Relaxed point defects in Mo2P2O11 (Pnma)

Each is one defect in a periodic cell, named by the atoms that it adds and removes. Nearby atoms may have rearranged, and its site needn't be the most stable one. Unless it was free, the lattice is the bulk crystal's, which may come from another functional.

One O vacancy (Mo16O87P16, charge +2), loosely relaxed in r2SCAN:
119
Lattice="0 6.315 -10.6208 0 -6.315 -10.6208 -12.6814 0 0" pbc="T T T"
O -0.886 -0.35 -18.659
O -6.732 -0.323 -18.359
Mo -6.227 1.579 -18.343
P -0.442 -1.573 -17.82
O -11.649 -1.234 -17.379
O -8.306 1.579 -17.387
O -4.082 -1.555 -16.965
O -1.006 1.581 -16.888
O -5.585 1.578 -16.807
O -1.292 -1.699 -16.602
O -9.921 -2.784 -16.453
O -9.738 -0.327 -16.19
P -10.693 -1.52 -16.116
Mo -9.33 1.579 -16
P -1.921 1.579 -15.65
Mo -3.137 -1.611 -15.602
O -2.767 0.346 -15.571
O -2.772 2.809 -15.571
O -6.968 -1.531 -15.122
O -11.231 1.579 -15.083
O -11.504 -1.592 -14.882
O -8.305 1.58 -14.704
O -0.968 1.582 -14.436
O -4.285 -1.563 -14.315
O -1.381 -1.554 -13.899
P -12.159 1.579 -13.897
Mo -6.369 -1.539 -13.568
O -5.939 -3.496 -13.521
O -5.868 0.356 -13.488
O -5.868 2.804 -13.486
O -12.18 -3.51 -13.043
Mo -12.608 -1.582 -12.972
O -12.088 0.341 -13.034
O -12.086 2.817 -13.033
Mo -12.609 4.739 -12.973
P -6.113 -4.736 -12.69
O -7.772 -1.556 -12.579
P -5.946 1.579 -12.591
O -7.773 4.715 -12.581
O -2.6 -4.736 -12.168
O -10.557 -1.599 -12.165
O -10.558 4.76 -12.164
O -7.55 -4.735 -12.096
O -7.411 1.579 -12.033
O -5.217 -1.565 -11.688
O -2.147 1.578 -11.682
O -5.218 4.726 -11.688
O -5.158 -4.736 -11.476
O -4.958 1.579 -11.464
O -0.5 -1.578 -11.407
O -0.501 4.737 -11.407
O -9.188 0.357 -10.892
O -9.188 2.802 -10.893
O -9.232 -5.961 -10.813
O -9.233 -3.51 -10.813
Mo -9.497 -1.565 -10.801
Mo -9.496 4.724 -10.801
P -8.349 -4.735 -10.711
Mo -3.386 -4.736 -10.723
P -8.301 1.579 -10.731
P -4.358 -1.559 -10.494
P -4.358 4.718 -10.494
O -3.498 -2.854 -10.428
Mo -3.164 1.579 -10.374
O -3.498 6.013 -10.427
O -3.423 -0.383 -10.317
O -3.423 3.542 -10.32
O -12.13 1.578 -9.756
O -7.662 -1.584 -9.738
O -7.661 4.743 -9.74
O -7.397 -4.735 -9.579
O -1.795 -4.736 -9.607
O -10.537 -1.534 -9.509
O -7.438 1.58 -9.534
O -10.535 4.693 -9.509
O -5.2 -1.612 -9.177
O -5.2 4.768 -9.176
O -2.07 1.58 -9.036
O -4.805 -4.736 -8.723
O -11.768 -4.741 -8.56
P -6.682 -1.588 -8.61
O -4.874 1.58 -8.643
P -6.682 4.747 -8.611
Mo -0.697 -4.737 -8.189
Mo -0.037 1.578 -8.201
O -0.418 -0.38 -8.107
O -0.408 3.538 -8.107
O -0.878 -2.809 -8.04
O -6.732 -2.834 -7.736
O -6.733 -0.361 -7.724
Mo -6.31 1.579 -7.685
O -6.735 3.52 -7.724
P -0.441 -1.584 -7.2
O -11.289 1.574 -7.247
O -8.416 1.579 -6.961
O -11.645 -1.911 -6.761
O -1.244 1.58 -6.379
O -4.081 -1.599 -6.343
O -5.752 1.58 -6.115
O -1.291 -1.467 -5.982
O -9.914 -0.372 -5.822
Mo -9.566 1.58 -5.675
O -9.74 -2.831 -5.571
P -10.692 -1.635 -5.494
P -2 1.58 -5.11
Mo -3.136 -1.547 -4.98
O -2.89 0.366 -4.877
O -2.898 2.79 -4.881
O -6.966 -1.626 -4.502
O -11.303 1.579 -4.47
O -11.506 -1.567 -4.262
O -8.577 1.586 -4.341
O -1.042 1.586 -3.871
O -4.285 -1.593 -3.693
O -1.382 -1.608 -3.279
P -12.251 1.58 -3.323
Mo -6.369 -1.617 -2.947
O -5.941 0.34 -2.901
O -12.185 0.353 -2.425

One O vacancy (Mo16O87P16, charge +1, atomic moments summing to 0.9 μB), loosely relaxed in r2SCAN:
119
Lattice="0 6.315 -10.6208 0 -6.315 -10.6208 -12.6814 0 0" pbc="T T T"
O -0.9 -0.387 -18.69
O -6.741 -0.328 -18.363
Mo -6.234 1.579 -18.333
P -0.46 -1.567 -17.832
O -11.661 -1.238 -17.373
O -8.34 1.579 -17.394
O -4.095 -1.556 -16.971
O -0.978 1.58 -16.884
O -5.626 1.579 -16.78
O -1.299 -1.718 -16.603
O -9.929 -2.783 -16.442
O -9.753 -0.328 -16.182
P -10.711 -1.521 -16.115
Mo -9.347 1.579 -15.998
P -1.905 1.579 -15.675
Mo -3.137 -1.604 -15.617
O -2.761 0.348 -15.589
O -2.765 2.807 -15.59
O -6.941 -1.547 -15.109
O -11.242 1.579 -15.075
O -11.516 -1.594 -14.876
O -8.311 1.58 -14.711
O -0.981 1.581 -14.428
O -4.272 -1.555 -14.317
O -1.387 -1.549 -13.89
P -12.175 1.579 -13.893
O -5.931 -3.5 -13.5
Mo -6.355 -1.554 -13.548
O -5.873 0.355 -13.495
O -5.873 2.804 -13.494
O -12.191 -3.511 -13.036
Mo -12.614 -1.581 -12.966
O -12.094 0.342 -13.029
O -12.092 2.816 -13.028
Mo -12.615 4.738 -12.967
P -6.077 -4.736 -12.643
O -7.772 -1.562 -12.574
P -5.942 1.579 -12.601
O -7.773 4.721 -12.575
O -2.566 -4.737 -12.204
O -10.559 -1.602 -12.168
O -10.559 4.763 -12.168
O -7.541 -4.735 -12.088
O -7.409 1.578 -12.039
O -5.213 -1.544 -11.692
O -2.133 1.578 -11.691
O -5.214 4.705 -11.691
O -4.957 1.579 -11.474
O -5.154 -4.736 -11.439
O -0.5 -1.571 -11.399
O -0.5 4.729 -11.4
O -9.19 0.358 -10.906
O -9.189 2.802 -10.908
O -9.232 -5.959 -10.82
O -9.233 -3.511 -10.819
Mo -9.49 -1.568 -10.808
Mo -9.49 4.728 -10.809
P -8.343 -4.735 -10.713
Mo -3.294 -4.736 -10.73
P -8.302 1.58 -10.743
P -4.343 -1.57 -10.5
P -4.343 4.729 -10.5
O -3.462 -2.814 -10.402
Mo -3.153 1.579 -10.382
O -3.462 5.973 -10.4
O -3.442 -0.359 -10.319
O -3.442 3.517 -10.321
O -7.666 -1.582 -9.744
O -12.115 1.578 -9.749
O -7.666 4.741 -9.745
O -7.412 -4.735 -9.565
O -1.769 -4.736 -9.637
O -10.525 -1.53 -9.512
O -7.448 1.58 -9.539
O -10.524 4.689 -9.512
O -5.208 -1.601 -9.185
O -5.208 4.757 -9.184
O -2.058 1.581 -9.04
O -4.805 -4.735 -8.677
O -11.724 -4.741 -8.625
P -6.679 -1.587 -8.618
O -4.881 1.581 -8.637
P -6.679 4.745 -8.619
Mo -0.643 -4.737 -8.21
Mo -0.033 1.578 -8.196
O -0.893 -2.772 -8.072
O -0.409 -0.36 -8.093
O -0.401 3.519 -8.092
O -6.741 -2.828 -7.741
O -6.746 -0.358 -7.731
Mo -6.318 1.58 -7.686
O -6.749 3.517 -7.73
P -0.459 -1.59 -7.212
O -11.288 1.575 -7.227
O -8.427 1.578 -6.959
O -11.657 -1.908 -6.755
O -1.254 1.579 -6.376
O -4.094 -1.598 -6.35
O -5.763 1.58 -6.114
O -1.299 -1.446 -5.982
O -9.923 -0.373 -5.813
Mo -9.578 1.58 -5.674
O -9.755 -2.829 -5.563
P -10.71 -1.634 -5.494
P -2.014 1.58 -5.11
Mo -3.136 -1.555 -4.995
O -2.903 0.366 -4.875
O -2.91 2.79 -4.879
O -6.941 -1.61 -4.489
O -11.311 1.579 -4.459
O -11.517 -1.565 -4.256
O -8.59 1.585 -4.339
O -1.051 1.586 -3.872
O -4.272 -1.602 -3.696
O -1.387 -1.613 -3.27
P -12.265 1.58 -3.317
Mo -6.355 -1.602 -2.927
O -5.932 0.345 -2.88
O -12.195 0.353 -2.419

One P vacancy (Mo16O88P15, charge -5), loosely relaxed in r2SCAN:
119
Lattice="0 6.315 -10.6208 0 -6.315 -10.6208 -12.6814 0 0" pbc="T T T"
O -0.535 -0.371 -18.828
O -6.68 -0.408 -18.364
O -11.215 1.579 -18.194
Mo -6.478 1.578 -18.178
P -0.336 -1.562 -17.916
O -8.269 1.577 -17.615
O -11.51 -1.452 -17.46
O -3.949 -1.703 -17.001
O -1.045 1.578 -16.973
O -1.235 -1.634 -16.746
O -5.72 1.578 -16.691
O -9.583 -0.413 -16.358
O -9.813 -2.816 -16.341
P -10.606 -1.517 -16.148
Mo -9.501 1.578 -16.026
O -2.875 0.357 -15.799
O -2.875 2.8 -15.799
P -1.871 1.579 -15.691
Mo -3.053 -1.518 -15.578
O -11.08 1.576 -15.443
O -6.935 -1.58 -15.135
O -11.448 -1.488 -14.947
O -8.508 1.579 -14.667
O -1.186 1.578 -14.411
O -4.314 -1.539 -14.333
O -1.542 -1.541 -14.166
Mo -6.277 -1.582 -13.601
O -5.895 -3.516 -13.514
O -5.857 0.356 -13.504
O -5.859 2.801 -13.503
O -12.018 -3.483 -13.187
Mo -0.079 -1.477 -13.054
Mo -0.081 4.634 -13.053
O -12.304 0.13 -12.906
O -12.308 3.027 -12.902
P -6.011 -4.736 -12.617
O -7.685 -1.576 -12.579
P -5.918 1.578 -12.618
O -7.686 4.733 -12.578
O -10.585 -1.595 -12.204
O -10.585 4.751 -12.205
O -7.513 -4.736 -12.134
O -7.362 1.577 -12.015
O -5.165 -1.588 -11.679
O -5.165 4.744 -11.68
O -2.018 1.577 -11.625
O -0.734 -1.799 -11.519
O -4.915 1.579 -11.504
O -0.735 4.961 -11.519
O -5.111 -4.736 -11.439
O -2.417 -4.74 -11.445
O -9.193 0.358 -10.973
O -9.193 2.798 -10.975
O -9.247 -5.959 -10.947
O -9.247 -3.515 -10.946
Mo -9.522 -1.578 -10.878
Mo -9.523 4.734 -10.878
P -8.359 -4.737 -10.789
P -8.321 1.578 -10.767
P -4.382 -1.524 -10.43
O -3.419 -0.346 -10.35
Mo -3.109 1.578 -10.388
O -3.417 3.503 -10.352
P -4.382 4.679 -10.43
Mo -3.403 -4.737 -10.095
O -3.621 -2.773 -10.078
O -3.625 5.93 -10.074
O -12.497 -4.736 -9.883
O -12.162 1.578 -9.789
O -7.736 -1.58 -9.713
O -7.738 4.735 -9.711
O -7.492 -4.737 -9.608
O -10.557 -1.547 -9.573
O -10.558 4.703 -9.574
O -7.522 1.579 -9.527
O -5.324 -1.254 -9.198
O -5.326 4.403 -9.2
O -2.101 1.578 -8.982
O -2.287 -4.737 -8.797
O -5.062 -4.735 -8.693
P -6.75 -1.521 -8.59
O -5.015 1.577 -8.578
P -6.75 4.675 -8.589
Mo -0.107 -4.737 -8.23
O -0.536 -2.788 -8.207
O -0.39 -0.345 -8.17
Mo -0.005 1.578 -8.201
O -0.388 3.501 -8.17
O -6.684 -2.751 -7.741
O -6.919 -0.328 -7.661
O -6.92 3.484 -7.659
Mo -6.425 1.578 -7.584
P -0.337 -1.596 -7.295
O -11.211 1.577 -7.314
O -8.446 1.576 -6.897
O -11.51 -1.705 -6.84
O -3.949 -1.456 -6.381
O -1.136 1.579 -6.348
O -1.235 -1.523 -6.125
O -5.81 1.577 -6.031
O -9.585 -2.748 -5.738
O -9.814 -0.344 -5.715
Mo -9.58 1.578 -5.559
P -10.608 -1.643 -5.527
P -1.969 1.578 -5.103
Mo -3.053 -1.641 -4.958
O -2.848 0.364 -4.933
O -2.846 2.793 -4.932
O -11.358 1.58 -4.633
O -6.936 -1.578 -4.514
O -11.451 -1.676 -4.326
O -8.593 1.579 -4.214
O -1.03 1.576 -3.841
O -4.316 -1.619 -3.713
O -1.544 -1.616 -3.545
P -12.204 1.578 -3.35
Mo -6.278 -1.576 -2.98
O -5.895 0.358 -2.893
O -12.016 0.324 -2.568

One P vacancy (Mo16O88P15, charge -4, atomic moments summing to 0.8 μB), loosely relaxed in r2SCAN:
119
Lattice="0 6.315 -10.6208 0 -6.315 -10.6208 -12.6814 0 0" pbc="T T T"
O -0.534 -0.367 -18.83
O -6.68 -0.404 -18.366
O -11.224 1.575 -18.23
Mo -6.47 1.58 -18.183
P -0.326 -1.562 -17.922
O -8.254 1.576 -17.605
O -11.504 -1.442 -17.461
O -3.934 -1.556 -17.01
O -1.03 1.565 -16.96
O -1.229 -1.629 -16.747
O -5.68 1.579 -16.711
O -9.571 -0.415 -16.352
O -9.824 -2.818 -16.328
P -10.602 -1.511 -16.147
Mo -9.471 1.578 -16.018
P -1.798 1.563 -15.675
Mo -3.045 -1.567 -15.578
O -2.744 0.341 -15.591
O -2.735 2.789 -15.567
O -11.056 1.574 -15.454
O -6.935 -1.57 -15.119
O -11.458 -1.467 -14.952
O -8.486 1.575 -14.654
O -4.3 -1.572 -14.355
O -0.976 1.586 -14.398
O -1.535 -1.659 -14.124
Mo -6.3 -1.581 -13.576
O -5.916 -3.514 -13.51
O -5.857 0.351 -13.492
O -5.858 2.804 -13.492
O -12.036 -3.483 -13.222
Mo -0.07 -1.507 -13.067
O -12.405 0.162 -12.986
Mo -0.065 4.672 -13.037
O -12.381 3.025 -12.925
P -6.027 -4.737 -12.611
O -7.709 -1.572 -12.569
P -5.927 1.578 -12.607
O -7.706 4.732 -12.569
O -10.6 -1.558 -12.23
O -10.595 4.738 -12.221
O -7.528 -4.736 -12.129
O -7.374 1.577 -12.012
O -5.152 -1.595 -11.698
O -5.152 4.752 -11.696
O -2.057 1.577 -11.639
O -2.439 -4.737 -11.454
O -0.645 -1.797 -11.498
O -4.93 1.578 -11.489
O -0.668 4.99 -11.483
O -5.124 -4.736 -11.437
O -9.268 -3.507 -10.957
O -9.207 0.359 -10.964
O -9.205 2.802 -10.968
O -9.268 -5.958 -10.95
Mo -9.555 -1.573 -10.882
Mo -9.55 4.736 -10.875
P -8.381 -4.733 -10.79
P -8.333 1.581 -10.761
P -4.392 -1.526 -10.433
Mo -3.125 1.579 -10.379
P -4.391 4.682 -10.431
O -3.431 -0.348 -10.339
O -3.428 3.504 -10.34
Mo -3.411 -4.737 -10.093
O -3.63 -2.773 -10.068
O -3.634 5.93 -10.063
O -12.47 -4.737 -9.937
O -12.156 1.571 -9.819
O -7.787 -1.578 -9.692
O -7.783 4.738 -9.689
O -7.521 -4.73 -9.603
O -10.613 -1.549 -9.599
O -10.609 4.707 -9.591
O -7.533 1.582 -9.52
O -5.359 -1.255 -9.224
O -5.358 4.404 -9.224
O -2.09 1.577 -8.992
O -2.273 -4.738 -8.806
O -5.066 -4.733 -8.714
P -6.775 -1.521 -8.591
O -5.01 1.578 -8.589
P -6.771 4.677 -8.589
Mo -0.1 -4.74 -8.294
O -0.534 -2.799 -8.203
O -0.38 -0.351 -8.166
Mo -12.67 1.574 -8.23
O -0.379 3.5 -8.17
O -6.688 -2.752 -7.744
O -6.918 -0.326 -7.659
O -6.918 3.484 -7.656
Mo -6.419 1.579 -7.591
P -0.324 -1.604 -7.294
O -11.194 1.575 -7.35
O -8.436 1.577 -6.875
O -11.5 -1.721 -6.838
O -3.908 -1.633 -6.365
O -1.118 1.576 -6.373
O -1.222 -1.539 -6.117
O -5.794 1.578 -6.042
O -9.571 -2.746 -5.727
O -9.825 -0.342 -5.702
Mo -9.584 1.577 -5.557
P -10.603 -1.651 -5.52
P -1.968 1.575 -5.151
O -2.872 0.368 -5.013
O -2.873 2.783 -5.015
Mo -3.025 -1.602 -4.927
O -11.401 1.583 -4.68
O -6.931 -1.588 -4.498
O -11.457 -1.694 -4.325
O -8.624 1.579 -4.192
O -1.069 1.579 -3.864
O -4.293 -1.593 -3.716
O -1.531 -1.51 -3.499
P -12.225 1.582 -3.394
Mo -6.297 -1.577 -2.955
O -5.914 0.356 -2.889
O -12.027 0.339 -2.597

One interstitial P atom (Mo16O88P17, charge +5), loosely relaxed in r2SCAN:
121
Lattice="0 6.315 -10.6208 0 -6.315 -10.6208 -12.6814 0 0" pbc="T T T"
O -0.49 -0.32 -18.826
O -6.826 -0.358 -18.387
Mo -6.317 1.543 -18.314
O -11.462 1.594 -18.005
P -0.336 -1.57 -17.888
O -8.381 1.525 -17.38
O -4.2 -1.627 -17.275
O -11.596 -1.409 -17.29
O -1.225 1.692 -17.137
O -1.35 -1.507 -16.785
O -5.657 1.484 -16.784
O -9.909 -2.821 -16.156
P -10.677 -1.555 -15.996
O -9.773 -0.36 -16.039
Mo -9.39 1.593 -15.999
Mo -3.241 -1.59 -15.948
O -2.923 0.339 -15.859
P -2.017 1.565 -15.822
O -2.767 2.811 -15.517
O -11.264 1.516 -14.988
O -7.112 -1.568 -14.914
O -11.641 -1.557 -14.814
O -1.024 1.24 -14.665
O -8.34 1.626 -14.725
O -4.403 -1.56 -14.568
P -12.317 1.505 -13.933
O -1.318 -1.667 -13.569
Mo -6.086 -1.558 -13.617
O -6.04 -3.463 -13.401
O -5.997 0.323 -13.428
O -5.924 2.796 -13.446
O -12.054 -3.523 -13.122
O -12.439 2.739 -13.092
Mo -12.428 -1.656 -13.009
O -12.214 0.264 -13
Mo -0.055 4.719 -13.023
P -5.987 -4.8 -12.622
O -7.804 4.756 -12.607
P -6.022 1.601 -12.531
O -10.423 -1.568 -12.29
O -7.721 -1.521 -12.277
O -10.711 4.68 -12.158
O -7.404 -4.962 -12
O -7.498 1.55 -12
O -5.051 -1.543 -11.783
O -5.172 4.803 -11.755
O -2.216 -4.706 -11.722
O -2.257 1.515 -11.724
O -4.952 -4.728 -11.536
O -0.713 4.734 -11.498
O -5.039 1.533 -11.419
Mo -9.082 -1.602 -11.175
O -9.127 -3.526 -11.079
O -0.16 -1.994 -11.073
O -9.315 -5.975 -10.88
O -9.296 2.76 -10.871
O -9.24 0.286 -10.841
Mo -9.601 4.701 -10.82
P -8.35 -4.814 -10.744
P -8.38 1.567 -10.682
P -4.361 -1.561 -10.458
P -4.38 4.747 -10.511
Mo -3.243 -4.737 -10.426
O -3.507 -2.816 -10.281
Mo -3.181 1.595 -10.346
O -3.489 3.529 -10.336
O -3.486 5.99 -10.306
O -3.486 -0.358 -10.179
O -12.195 -4.173 -9.895
P -12.076 -2.62 -9.895
O -11.994 1.711 -9.889
O -7.784 4.712 -9.761
O -10.752 -2.008 -9.664
O -7.902 -1.629 -9.551
O -7.577 -4.723 -9.494
O -7.526 1.555 -9.485
O -10.62 4.721 -9.512
O -5.411 -1.623 -9.308
O -5.314 4.747 -9.253
O -2.042 -4.678 -9.071
O -1.991 1.646 -9.09
O -4.932 -4.762 -8.723
O -4.887 1.601 -8.661
P -6.772 4.723 -8.656
O -0.308 -2.559 -8.488
P -6.775 -1.603 -8.532
Mo -12.581 1.701 -8.336
Mo -0.265 -4.811 -8.176
O -0.322 -0.207 -8.239
O -0.403 3.601 -8.213
O -6.796 3.5 -7.755
O -6.764 -2.841 -7.664
O -6.756 -0.351 -7.688
Mo -6.298 1.589 -7.672
O -11.177 1.686 -7.352
P -0.281 -1.4 -7.336
O -11.537 -1.591 -6.77
O -8.361 1.602 -6.796
O -4.109 -1.614 -6.392
O -1.058 1.667 -6.403
O -1.335 -1.636 -6.345
O -5.676 1.633 -6.126
O -9.812 -2.848 -5.584
O -9.764 -0.386 -5.612
Mo -9.492 1.541 -5.514
P -10.656 -1.594 -5.421
P -1.934 1.628 -5.221
O -2.804 0.404 -5.052
O -2.855 2.883 -5.126
Mo -3.144 -1.531 -5.048
O -6.948 -1.622 -4.502
O -11.385 1.48 -4.537
O -11.539 -1.593 -4.241
O -8.545 1.591 -4.155
O -1.106 1.747 -3.875
O -4.271 -1.56 -3.775
O -1.433 -1.531 -3.445
P -12.306 1.528 -3.373
O -5.859 0.37 -2.97
Mo -6.381 -1.582 -2.939
O -12.305 0.349 -2.438

One interstitial P atom (Mo16O88P17, charge +4, atomic moments summing to 0.9 μB), loosely relaxed in r2SCAN:
121
Lattice="0 6.315 -10.6208 0 -6.315 -10.6208 -12.6814 0 0" pbc="T T T"
O -0.486 -0.302 -18.855
O -6.825 -0.36 -18.382
Mo -6.325 1.548 -18.308
O -11.401 1.641 -17.955
P -0.367 -1.508 -17.932
O -8.396 1.527 -17.392
O -4.152 -1.625 -17.328
O -11.627 -1.406 -17.294
O -1.246 1.613 -17.068
O -1.376 -1.517 -16.797
O -5.674 1.489 -16.773
O -9.93 -2.814 -16.171
O -9.794 -0.359 -16.055
Mo -3.211 -1.596 -15.989
P -10.708 -1.549 -16.017
Mo -9.418 1.592 -16.02
O -2.956 0.315 -15.767
P -2.02 1.529 -15.779
O -2.765 2.786 -15.458
O -11.279 1.522 -14.979
O -7.137 -1.568 -14.882
O -11.653 -1.55 -14.822
O -8.371 1.617 -14.742
O -4.426 -1.602 -14.599
O -1.042 1.213 -14.595
P -12.324 1.5 -13.915
Mo -6.034 -1.567 -13.647
O -1.319 -1.648 -13.569
O -6.033 -3.477 -13.393
O -5.956 0.334 -13.443
O -5.921 2.803 -13.443
O -12.067 -3.523 -13.133
O -12.436 2.743 -13.08
Mo -12.426 -1.65 -13.012
O -12.188 0.266 -12.977
Mo -0.051 4.72 -13.021
P -5.975 -4.799 -12.606
O -7.794 4.757 -12.591
P -6.01 1.593 -12.544
O -10.4 -1.577 -12.331
O -7.703 -1.517 -12.249
O -10.708 4.682 -12.164
O -7.396 -4.979 -11.988
O -7.489 1.539 -12.011
O -5.035 -1.534 -11.799
O -5.155 4.804 -11.751
O -2.196 -4.708 -11.713
O -2.257 1.513 -11.713
O -4.947 -4.731 -11.517
O -0.712 4.733 -11.497
O -5.04 1.543 -11.416
Mo -9.08 -1.599 -11.19
O -9.121 -3.531 -11.086
O -0.137 -1.97 -11.097
O -9.313 -5.978 -10.876
O -9.243 0.294 -10.853
O -9.281 2.763 -10.888
Mo -9.595 4.703 -10.826
P -8.348 -4.814 -10.744
P -8.373 1.564 -10.699
P -4.364 -1.563 -10.465
P -4.367 4.756 -10.504
Mo -3.207 -4.733 -10.402
O -3.501 -2.803 -10.279
Mo -3.191 1.597 -10.341
O -3.487 3.529 -10.327
O -3.472 5.985 -10.281
O -3.508 -0.348 -10.168
O -12.12 -4.16 -9.977
P -12.034 -2.636 -9.941
O -12.019 1.732 -9.872
O -7.782 4.715 -9.76
O -10.736 -1.969 -9.698
O -7.584 -4.723 -9.487
O -7.926 -1.624 -9.533
O -7.522 1.553 -9.497
O -10.613 4.7 -9.518
O -5.432 -1.633 -9.329
O -5.316 4.744 -9.254
O -2.047 -4.64 -9.065
O -2.009 1.641 -9.078
O -4.938 -4.758 -8.708
P -6.771 4.726 -8.656
O -4.894 1.61 -8.65
O -0.277 -2.553 -8.52
P -6.786 -1.603 -8.538
Mo -12.601 1.721 -8.316
O -0.327 -0.197 -8.237
O -0.433 3.602 -8.195
Mo -0.194 -4.712 -8.138
O -6.802 3.502 -7.755
O -6.767 -2.836 -7.661
O -6.748 -0.351 -7.692
Mo -6.312 1.59 -7.673
P -0.277 -1.407 -7.359
O -11.189 1.696 -7.337
O -11.533 -1.584 -6.782
O -8.38 1.605 -6.813
O -4.095 -1.668 -6.393
O -1.33 -1.665 -6.369
O -1.076 1.656 -6.398
O -5.71 1.632 -6.119
O -9.81 -2.837 -5.582
O -9.77 -0.378 -5.616
Mo -9.512 1.553 -5.528
P -10.661 -1.589 -5.431
P -1.955 1.612 -5.218
O -2.802 0.367 -5.06
O -2.879 2.85 -5.115
Mo -3.136 -1.571 -5.044
O -6.945 -1.612 -4.491
O -11.396 1.479 -4.541
O -11.547 -1.588 -4.252
O -8.563 1.607 -4.169
O -1.117 1.725 -3.873
O -4.272 -1.568 -3.775
O -1.43 -1.534 -3.443
P -12.317 1.526 -3.376
O -5.851 0.366 -2.955
Mo -6.372 -1.577 -2.928
O -12.299 0.346 -2.441

O in place of one P atom (Mo16O89P15, charge +1), loosely relaxed in r2SCAN:
120
Lattice="0 6.315 -10.6208 0 -6.315 -10.6208 -12.6814 0 0" pbc="T T T"
O -0.546 -0.33 -18.781
O -6.732 -0.39 -18.418
Mo -6.375 1.578 -18.331
P -0.45 -1.553 -17.883
O -11.311 1.584 -17.887
O -8.427 1.555 -17.53
O -11.644 -1.51 -17.359
O -1.207 1.606 -16.975
O -4.222 -1.661 -16.878
O -5.802 1.598 -16.765
O -1.415 -1.57 -16.741
O -9.853 -2.806 -16.298
O -9.819 -0.362 -16.227
Mo -9.529 1.573 -16.188
P -10.725 -1.575 -16.083
P -2.014 1.577 -15.74
Mo -3.21 -1.57 -15.565
O -2.922 0.366 -15.585
O -2.878 2.813 -15.512
O -11.341 1.574 -15.109
O -6.913 -1.421 -14.993
O -11.547 -1.612 -14.856
O -8.519 1.595 -14.875
O -1.088 1.52 -14.464
O -4.335 -1.466 -14.243
O -1.454 -1.535 -13.949
P -12.282 1.555 -13.946
O -5.946 -3.485 -13.449
Mo -6.403 -1.57 -13.416
O -6.043 2.813 -13.417
O -12.158 0.322 -13.065
O -12.2 2.794 -13.071
O -12.294 -3.521 -13.043
Mo -0.014 -1.585 -13.001
O -6.396 0.401 -13.047
Mo -12.654 4.719 -12.995
P -6.053 -4.714 -12.555
O -7.787 4.776 -12.573
O -7.881 -1.793 -12.542
P -5.848 1.666 -12.456
O -10.639 -1.689 -12.207
O -10.535 4.677 -12.226
O -7.551 -4.723 -12.036
O -4.479 1.533 -11.872
O -2.259 -4.707 -11.701
O -5.203 -1.546 -11.651
O -9.162 0.382 -11.69
O -5.184 4.719 -11.681
O -8.913 2.545 -11.641
O -1.757 1.544 -11.525
O -5.097 -4.728 -11.41
O -0.584 -1.556 -11.435
O -0.518 4.703 -11.42
O -6.728 2.224 -11.121
Mo -9.447 -1.572 -10.97
Mo -9.318 4.679 -11.012
O -9.11 1.481 -10.853
O -9.296 -6.006 -10.843
O -9.322 -3.537 -10.776
P -8.417 -4.757 -10.704
P -4.305 4.693 -10.489
Mo -3.233 -4.73 -10.355
P -4.338 -1.53 -10.447
Mo -2.986 1.572 -10.421
O -3.373 3.493 -10.408
O -3.528 -2.794 -10.251
O -3.397 -0.342 -10.334
O -3.488 5.955 -10.288
O -7.147 1.316 -10.217
O -7.647 -1.574 -9.881
O -7.553 4.769 -9.902
O -12.151 -4.726 -9.784
O -12.132 1.582 -9.717
O -10.142 4.13 -9.674
O -10.313 -1.116 -9.624
O -7.513 -4.782 -9.539
O -5.241 -1.422 -9.155
O -5.172 4.572 -9.167
O -2.113 -4.727 -9.049
O -2.114 1.596 -8.929
O -4.934 -4.724 -8.654
P -6.74 -1.547 -8.689
O -5.046 1.57 -8.705
P -6.667 4.708 -8.695
Mo -0.059 -4.726 -8.225
O -0.53 -2.795 -8.17
Mo -0.045 1.599 -8.16
O -0.512 -0.325 -8.115
O -0.486 3.523 -8.144
O -6.914 3.453 -7.866
O -6.807 -2.784 -7.816
O -6.946 -0.301 -7.833
Mo -6.401 1.576 -7.647
P -0.434 -1.58 -7.266
O -11.304 1.582 -7.185
O -8.453 1.588 -6.963
O -11.632 -1.609 -6.745
O -4.199 -1.607 -6.325
O -1.224 1.646 -6.317
O -1.389 -1.587 -6.108
O -5.725 1.579 -6.128
O -9.833 -0.353 -5.665
O -9.814 -2.804 -5.647
Mo -9.56 1.583 -5.607
P -10.706 -1.586 -5.471
P -2.025 1.581 -5.078
Mo -3.187 -1.579 -5.012
O -2.932 0.359 -4.966
O -2.874 2.817 -4.787
O -6.905 -1.572 -4.474
O -11.32 1.582 -4.424
O -8.523 1.587 -4.311
O -11.526 -1.577 -4.24
O -1.084 1.433 -3.827
O -4.31 -1.583 -3.674
O -1.422 -1.566 -3.3
P -12.293 1.544 -3.288
Mo -6.324 -1.539 -2.917
O -5.956 0.378 -2.838
O -12.154 0.323 -2.391
